Relaxed surfaces of Cu3TaTi2O8 (P2/m)

Miller indices refer to the conventional cell with roughly a = 5.2 Å, b = 6.1 Å, c = 6.0 Å, beta = 107.5°. A slab's termination, or an adsorbate's site, needn't be the most stable one. Unless it was free, the lattice is the bulk crystal's, which may come from another functional.

A (110) slab (9 Cu, 24 O, 3 Ta and 6 Ti atoms), relaxed in r2SCAN:
42
Lattice="5.9987 0 0 1.5597 7.7943 0 0 0 25.5362" pbc="T T F"
O 3.369 2.984 7.541
O 5.048 0.662 7.633
Cu 0.716 0.239 8.02
O 4 7.769 8.411
Ta 3.726 1.406 8.615
Ti 4.27 4.205 8.567
O 5.59 5.517 8.641
Cu 1.344 5.416 9.106
O 3.122 5.31 9.411
O 4.955 2.843 9.548
Ti 4.577 6.635 9.933
Cu 0.714 2.66 10.024
O 2.449 2.179 10.217
O 4.143 0.295 10.323
O 3.333 7.417 11.268
O 5.061 5.47 11.411
Cu 6.776 4.915 11.746
Ti 2.98 1.266 11.764
O 2.472 4.762 12.405
O 4.216 2.49 12.55
Cu 5.999 2.305 12.768
Ta 3.779 6.202 12.768
O 1.783 2.119 12.986
O 5.086 7.642 13.131
Ti 3.019 3.343 13.772
Cu 6.781 7.488 13.79
O 2.498 6.933 14.125
O 4.226 4.986 14.268
O 1.856 4.315 15.213
O 3.55 2.431 15.319
Cu 5.285 1.95 15.513
Ti 2.981 5.769 15.603
O 1.044 1.767 15.988
O 4.436 7.093 16.125
Cu 6.214 6.987 16.43
Ta 2.272 3.203 16.921
O 1.969 6.887 16.896
Ti 1.729 0.404 16.969
O 3.558 4.634 17.126
Cu 5.282 4.371 17.516
O 0.951 3.947 17.903
O 2.63 1.625 17.995

A (010) slab (12 Cu, 32 O, 4 Ta and 8 Ti atoms), relaxed in r2SCAN:
56
Lattice="5.2209 0 0 1.6368 11.4495 0 0 0 26.8875" pbc="T T F"
O 3.619 3.957 7.466
Cu 3.429 5.725 7.529
O 3.239 7.493 7.466
Ti 4.137 3.215 8.917
Cu 0.818 5.725 8.916
Ti 2.721 8.235 8.917
O 2.701 1.819 9.036
O 0.731 3.879 9.037
O 6.127 7.57 9.037
O 4.157 9.631 9.036
Cu 2.61 0 9.131
Ta 1.584 2.679 10.424
Ta 5.274 8.77 10.424
O 5.124 1.833 10.46
O 3.316 3.903 10.478
O 3.542 7.546 10.478
O 1.734 9.616 10.46
O 0.698 3.911 11.768
O 6.16 7.539 11.768
O 2.614 1.826 11.865
O 4.244 9.624 11.865
Ti 4.251 2.95 12.013
Cu 0.818 5.725 11.966
Ti 2.606 8.5 12.013
Cu 2.61 0 12.069
Cu 0 0 13.378
O 4.941 1.775 13.384
O 1.917 9.675 13.384
O 3.709 3.95 13.504
Cu 3.429 5.725 13.509
O 3.149 7.499 13.504
Cu 0.818 5.725 14.818
Cu 2.61 0 14.922
Ti 4.398 2.775 14.875
Ti 2.459 8.674 14.875
O 0.815 3.899 15.022
O 6.043 7.55 15.022
O 2.731 1.814 15.12
O 4.127 9.636 15.12
O 5.334 1.822 16.41
O 3.526 3.891 16.427
O 3.331 7.558 16.427
O 1.524 9.628 16.41
Ta 1.845 3.045 16.463
Ta 5.012 8.404 16.463
Cu 0.818 5.725 17.757
O 2.698 1.846 17.851
O 0.728 3.906 17.852
O 6.129 7.544 17.852
O 4.159 9.604 17.851
Cu 2.61 0 17.972
Ti 4.513 2.51 17.97
Ti 2.345 8.94 17.97
Cu 0 0 19.359
O 5.031 1.768 19.421
O 1.827 9.681 19.421

A (12-1) slab (15 Cu, 40 O, 5 Ta and 10 Ti atoms), relaxed in r2SCAN:
70
Lattice="6.6731 0 0 1.3077 10.7782 0 0 0 26.1372" pbc="T T F"
O 4.175 6.867 7.368
O 6.849 1.951 7.499
O 2.528 10.157 7.626
Cu 2.498 6.324 7.745
O 0.871 5.45 7.823
Cu 5.238 1.189 8.037
O 5.267 4.38 8.114
Cu 1.386 8.878 8.114
Ti 1.762 0.892 8.215
Ti 5.571 6.278 8.18
Ta 6.996 3.688 8.368
O 3.637 0.48 8.552
O 6.593 7.947 8.614
O 2.201 2.973 8.765
O 1.559 0.748 10.081
O 5.34 6.362 10.058
O 4.28 8.861 10.064
O 6.871 3.437 10.231
Cu 2.698 7.964 10.373
Ti 6.147 8.033 10.406
Ta 4.673 10.693 10.491
Ti 2.12 2.779 10.661
Cu 3.976 5.433 10.739
Cu 5.296 2.766 10.866
O 3.732 1.864 10.994
O 6.427 9.979 10.998
O 1.137 7.356 11.138
O 2.595 4.468 11.321
O 4.268 10.395 12.389
O 1.403 2.612 12.483
O 5.649 7.885 12.475
O 6.871 5.148 12.726
Cu 5.282 4.306 13.03
Ti 6.052 9.802 13.033
Cu 6.673 1.667 13.069
Ti 1.929 4.309 13.104
Ta 7.327 7.056 13.069
Cu 2.699 9.805 13.107
O 1.11 8.964 13.411
O 5.271 0.721 13.654
O 3.713 3.716 13.749
O 2.331 6.226 13.662
O 5.386 9.643 14.816
O 6.844 6.755 14.999
O 2.941 1.47 15.143
O 1.554 4.132 15.14
Cu 1.377 0.567 15.271
Cu 4.005 8.678 15.398
Ti 4.553 0.554 15.476
Ta 3.308 3.418 15.647
Ti 1.834 6.078 15.731
Cu 5.283 6.147 15.764
O 7.783 10.674 15.906
O 5.114 2.585 16.056
O 3.701 5.25 16.073
O 2.64 7.75 16.079
O 4.472 0.36 17.372
O 1.387 6.165 17.524
O 3.036 2.853 17.585
Ta 7.658 10.423 17.769
Ti 4.912 2.441 17.922
Cu 6.595 5.233 18.023
Ti 2.41 7.833 17.957
O 2.714 9.731 18.024
Cu 1.435 2.144 18.1
O 7.11 8.661 18.314
Cu 5.483 7.787 18.392
O 5.453 3.955 18.511
O 6.497 1.382 18.638
O 3.806 7.244 18.769

A (001) slab (12 Cu, 32 O, 4 Ta and 8 Ti atoms), relaxed in r2SCAN:
56
Lattice="5.9938 0 0 0 10.4418 0 0 0 26.3495" pbc="T T F"
Cu 4.648 0.338 8.133
Cu 3.182 8.787 8.921
Cu 3.12 3.52 9.02
O 3.034 0.242 9.191
O 3.087 5.41 9.163
O 4.666 2.401 9.286
O 1.453 2.541 9.29
O 0.072 5.165 9.29
O 1.547 7.743 9.287
O 4.724 7.74 9.271
O 0.153 10.366 9.26
Ti 1.607 0.885 10.175
Ti 1.673 6.011 10.249
Ti 4.502 6.099 10.204
Ta 0.002 3.475 10.275
Ta 0.191 8.595 10.338
Ti 4.489 0.889 10.641
O 1.45 4.396 11.342
O 3.088 6.679 11.347
O 0.103 6.937 11.301
O 0.024 1.745 11.357
O 4.673 4.414 11.374
O 4.67 9.605 11.361
O 1.449 9.687 11.369
O 2.981 1.525 11.457
Cu 3.074 6.95 13.124
Cu 2.92 1.855 13.225
Cu 1.619 4.377 13.167
Cu 4.375 4.428 13.183
Cu 4.399 9.543 13.166
Cu 1.594 9.704 13.184
O 3.013 7.28 14.892
O 5.891 1.868 15.048
O 2.906 2.126 15.002
O 1.32 4.391 14.976
O 4.544 4.409 15.007
O 5.97 7.06 14.993
O 1.324 9.642 14.989
O 4.545 9.56 14.98
Ti 1.505 7.916 15.708
Ta 5.803 0.21 16.012
Ti 1.492 2.706 16.145
Ti 4.32 2.794 16.1
Ta 5.992 5.33 16.075
Ti 4.386 7.92 16.175
O 1.27 1.065 17.079
O 4.447 1.062 17.062
O 5.922 3.64 17.06
O 4.541 6.264 17.059
O 1.328 6.404 17.063
O 5.84 8.881 17.089
O 2.907 3.395 17.187
O 2.96 8.563 17.159
Cu 2.873 5.285 17.329
Cu 2.812 0.018 17.428
Cu 1.345 8.467 18.217
